Relaxed structures: P-6m2 MoP(10-10) on Pmn21 Cu2MgSiS4(110)

6 cells of MoP(10-10) on 1 of Cu2MgSiS4(110), with [0001] along [001]; the film is strained by +1.7% and −3.2% in the plane and +1.0% along its normal. The learned potential PET-MAD placed the film on the substrate, for up to three pairs of terminations. DFT then relaxed up to 6 Å on each side of the interface, with the rest of the substrate held and the rest of the film rigid, and the same atoms of each slab alone.

The strained slab of P-6m2 MoP(10-10) alone (30 Mo and 30 P atoms), relaxed in r2SCAN+rVV10:
60
Lattice="6.1539 0 0 0 9.8552 0 0 0 25.6" pbc="T T F"
P 0.478 1.845 6.708
P 3.555 1.845 6.708
P 0.478 5.13 6.708
P 3.555 5.13 6.708
P 0.478 8.415 6.708
P 3.555 8.415 6.708
Mo 2.017 0.202 7.763
Mo 5.094 0.202 7.763
Mo 2.017 3.487 7.763
Mo 5.094 3.487 7.763
Mo 2.017 6.772 7.763
Mo 5.094 6.772 7.763
P 0.479 0.202 9.609
P 3.556 0.202 9.609
P 0.479 3.487 9.609
P 3.556 3.487 9.609
P 0.479 6.772 9.609
P 3.556 6.772 9.609
Mo 2.017 1.845 10.542
Mo 5.094 1.845 10.542
Mo 2.017 5.13 10.542
Mo 5.094 5.13 10.542
Mo 2.017 8.415 10.542
Mo 5.094 8.415 10.542
P 0.479 1.845 12.423
P 3.556 1.845 12.423
P 0.479 5.13 12.423
P 3.556 5.13 12.423
P 0.479 8.415 12.423
P 3.556 8.415 12.423
Mo 2.017 0.202 13.361
Mo 5.094 0.202 13.361
Mo 2.017 3.487 13.361
Mo 5.094 3.487 13.361
Mo 2.017 6.772 13.361
Mo 5.094 6.772 13.361
P 0.477 0.204 15.244
P 3.554 0.204 15.244
P 0.477 3.489 15.244
P 3.554 3.489 15.244
P 0.477 6.774 15.244
P 3.554 6.774 15.244
Mo 2.017 1.845 16.182
Mo 5.094 1.845 16.182
Mo 2.017 5.13 16.182
Mo 5.094 5.13 16.182
Mo 2.017 8.415 16.182
Mo 5.094 8.415 16.182
P 0.479 1.841 18.098
P 3.556 1.841 18.098
P 0.479 5.126 18.098
P 3.556 5.126 18.098
P 0.479 8.411 18.098
P 3.556 8.411 18.098
Mo 2.017 0.2 18.816
Mo 5.094 0.2 18.816
Mo 2.017 3.485 18.816
Mo 5.094 3.485 18.816
Mo 2.017 6.77 18.816
Mo 5.094 6.77 18.816
